Relaxed surfaces of MnSb2 (Pa-3)

Miller indices refer to the conventional cell with roughly a = 6.6 Å. A slab's termination, or an adsorbate's site, needn't be the most stable one. Unless it was free, the lattice is the bulk crystal's, which may come from another functional.

A (100) slab (8 Mn and 16 Sb atoms, net moment 28.5 μB), relaxed in r2SCAN with the first 8 atoms held:
24
Lattice="6.6285 0 0 0 6.6285 0 0 0 27.537" pbc="T T F"
Sb 5.806 2.492 12.1
Sb 4.137 5.806 12.1
Sb 2.492 2.492 13.768
Sb 0.823 5.806 13.768
Mn 3.314 0 14.591
Mn 0 3.314 14.591
Sb 5.806 0.823 15.414
Sb 4.137 4.137 15.414
Sb 1.023 4.278 7.787
Sb 4.101 2.841 8.649
Sb 5.687 6.292 8.573
Mn 3.278 5.315 9.186
Mn 0.013 2.096 9.273
Sb 2.418 1.01 10.231
Sb 1.046 4.311 10.667
Mn 6.545 0.014 11.291
Mn 3.425 3.266 11.361
Sb 2.587 0.727 17.184
Sb 0.684 4.148 17.162
Mn 6.538 0.018 17.931
Mn 3.194 3.32 17.956
Sb 5.742 2.495 18.855
Sb 4.136 5.732 18.935
Sb 1.655 1.434 19.775

A (100) slab (8 Mn and 16 Sb atoms, net moment 26.5 μB), relaxed in r2SCAN with the first 8 atoms held:
24
Lattice="6.6285 0 0 0 6.6285 0 0 0 26.7143" pbc="T T F"
Sb 5.806 2.492 11.277
Sb 4.137 5.806 11.277
Sb 2.492 2.492 12.946
Sb 0.823 5.806 12.946
Mn 3.314 0 13.768
Mn 0 3.314 13.768
Sb 5.806 0.823 14.591
Sb 4.137 4.137 14.591
Sb 0.006 0.491 7.509
Sb 3.308 3.806 7.509
Mn 5.078 2.215 8.676
Mn 4.865 5.529 8.676
Sb 2.762 0.744 9.262
Sb 0.552 4.058 9.262
Mn 0.187 0.024 10.382
Mn 3.127 3.339 10.382
Sb 2.581 0.949 16.244
Sb 0.733 4.263 16.244
Mn 0.088 0.159 17.153
Mn 3.226 3.473 17.153
Sb 5.854 2.607 17.995
Sb 4.089 5.921 17.995
Sb 1.662 3.14 19.437
Sb 1.652 6.454 19.437

A (110) slab (12 Mn and 24 Sb atoms, net moment 39.7 μB), relaxed in r2SCAN with the first 12 atoms held:
36
Lattice="6.6285 0 0 0 9.3741 0 0 0 27.1777" pbc="T T F"
Sb 4.137 4.687 11.827
Sb 0.823 7.031 11.844
Sb 5.806 1.18 13.007
Mn 3.314 2.344 13.007
Sb 0.823 3.507 13.007
Mn 3.314 7.031 13.007
Sb 2.492 0 14.187
Sb 5.806 7.031 14.171
Mn 0 0 15.351
Sb 4.137 3.524 15.351
Mn 0 4.687 15.351
Sb 2.492 5.85 15.351
Sb 0.605 1.05 6.828
Sb 3.399 0.198 7.002
Sb 5.528 5.825 8.253
Mn 3.273 7.221 8.422
Sb 0.7 8.064 8.435
Mn 3.407 2.302 8.618
Sb 6.07 2.237 9.283
Sb 2.499 4.742 9.434
Mn 6.613 4.691 10.561
Sb 4.227 8.211 10.73
Mn 0.02 9.37 10.719
Sb 2.475 1.065 10.842
Sb 0.871 2.365 16.422
Sb 4.189 0.096 16.557
Mn 3.413 6.995 17.633
Sb 0.908 8.113 17.689
Mn 3.251 2.458 17.808
Sb 5.9 5.772 17.764
Mn 6.127 1 18.4
Mn 0.643 3.596 18.776
Sb 2.843 4.926 19.247
Sb 3.946 9.049 19.434
Sb 1.636 1.393 20.049
Sb 4.954 3.098 19.972

A (111) slab (24 Mn and 48 Sb atoms, net moment 84 μB), relaxed in r2SCAN with the first 26 atoms held:
72
Lattice="9.3741 0 0 0 16.2364 0 0 0 25.7609" pbc="T T F"
Sb 4.687 2.706 10.967
Sb 0 10.824 10.967
Mn 0 0 11.456
Mn 4.687 0 11.456
Mn 2.344 4.059 11.456
Mn 7.031 4.059 11.456
Mn 0 8.118 11.456
Mn 4.687 8.118 11.456
Mn 2.344 12.177 11.456
Mn 7.031 12.177 11.456
Sb 0 5.412 11.944
Sb 4.687 13.53 11.944
Sb 7.031 0.01 12.894
Sb 1.18 2.025 12.894
Sb 5.85 6.084 12.894
Sb 2.344 8.128 12.894
Sb 5.867 10.143 12.894
Sb 1.163 14.202 12.894
Sb 3.507 0.681 13.844
Sb 7.031 2.696 13.844
Sb 3.524 4.74 13.844
Sb 8.194 8.8 13.844
Sb 2.344 10.815 13.844
Sb 8.211 12.859 13.844
Sb 0 5.412 14.794
Sb 4.687 13.53 14.794
Sb 3.946 2.002 6.549
Sb 5.582 15.97 7.026
Sb 8.21 0.963 7.061
Sb 9.149 12.234 7.185
Mn 1.571 1.477 7.827
Mn 0.176 14.769 8.154
Mn 5.973 2.157 8.51
Mn 8.133 10.214 8.608
Mn 3.677 3.82 8.663
Mn 1.502 10.787 8.726
Sb 1.006 8.106 8.794
Sb 0.94 4.018 8.894
Sb 6.184 4.972 8.86
Sb 5.947 11.697 8.903
Sb 2.539 13.44 8.894
Mn 5.142 14.31 9.188
Mn 8.556 6.162 9.3
Sb 3.515 6.262 9.814
Sb 8.463 1.982 9.851
Sb 2.3 16.127 9.943
Sb 6.978 8.21 9.969
Sb 3.751 10.226 10.06
Sb 7.712 14.501 10.117
Mn 4.696 2.71 15.239
Mn 9.364 10.811 15.226
Mn 9.323 2.726 15.269
Mn 2.41 6.72 15.288
Mn 7.034 6.843 15.327
Mn 4.602 10.762 15.326
Mn 7.065 14.84 15.282
Mn 2.374 14.936 15.26
Sb 0.001 0.029 15.872
Sb 4.687 8.076 15.931
Sb 2.341 2.866 16.595
Sb 1.111 8.744 16.597
Sb 1.283 12.793 16.565
Sb 5.776 0.635 16.661
Sb 5.915 4.697 16.669
Sb 7.033 10.892 16.651
Sb 2.812 0.173 17.588
Sb 7.806 2.43 17.584
Sb 3.309 5.482 17.605
Sb 7.78 8.301 17.601
Sb 2.999 10.682 17.622
Sb 8.093 13.658 17.59
Sb 9.367 0.001 18.749

A (302) slab (24 Mn and 48 Sb atoms, net moment 81.6 μB), relaxed in r2SCAN with the first 26 atoms held:
72
Lattice="6.6285 0 0 0 23.8994 0 0 0 25.3105" pbc="T T F"
Mn 0 6.434 10.817
Mn 3.314 18.384 10.817
Sb 2.492 2.979 11.508
Sb 0.823 8.964 11.514
Sb 0.823 14.929 11.508
Sb 2.492 20.914 11.514
Mn 0 1.838 11.736
Mn 3.314 13.788 11.736
Sb 4.137 0.698 11.964
Sb 4.137 6.663 11.958
Sb 5.806 12.647 11.964
Sb 5.806 18.612 11.958
Mn 3.314 9.192 12.655
Mn 0 21.142 12.655
Sb 0.823 5.737 13.346
Sb 2.492 17.687 13.346
Sb 2.492 11.722 13.353
Sb 0.823 23.671 13.353
Mn 3.314 4.596 13.574
Mn 0 16.546 13.574
Sb 5.806 3.455 13.803
Sb 5.806 9.42 13.796
Sb 4.137 15.405 13.803
Sb 4.137 21.37 13.796
Mn 3.314 0 14.494
Mn 0 11.95 14.494
Sb 3.42 0.632 7.6
Sb 2.447 14.363 7.718
Sb 0.669 2.331 7.758
Sb 6.402 12.99 7.943
Sb 4.113 18.671 8.146
Sb 2.379 20.873 8.418
Sb 5.327 7.04 8.491
Sb 0.887 8.939 8.531
Mn 6.461 19.911 8.499
Mn 3.112 3.067 8.881
Mn 6.615 15.376 9.019
Mn 5.264 1.113 9.344
Sb 2.085 5.454 9.334
Sb 2.43 12.265 9.719
Sb 0.883 17.805 9.749
Mn 3.065 7.799 9.771
Sb 1.018 0.174 9.886
Sb 5.664 3.729 9.854
Mn 0.027 11.139 9.904
Sb 4.041 15.726 9.886
Mn 3.358 22.922 9.874
Sb 4.267 10.078 9.967
Sb 5.757 21.91 10.129
Sb 2.443 8.424 15.181
Sb 0.953 20.256 15.343
Sb 4.332 6.261 15.424
Mn 0.044 7.412 15.436
Sb 0.727 14.607 15.424
Mn 3.341 19.195 15.406
Sb 2.35 2.705 15.457
Mn 6.379 22.535 15.54
Sb 4.197 12.529 15.561
Sb 5.744 18.069 15.591
Sb 5.399 0.981 15.976
Mn 1.949 5.321 15.966
Mn 3.3 14.958 16.291
Mn 6.426 3.368 16.429
Mn 3.146 10.422 16.811
Sb 4.201 21.395 16.779
Sb 2.013 23.294 16.82
Sb 5.693 9.461 16.893
Sb 0.799 11.662 17.164
Sb 3.087 17.344 17.368
Sb 3.984 4.104 17.552
Sb 5.762 15.971 17.593
Sb 0.106 5.803 17.71
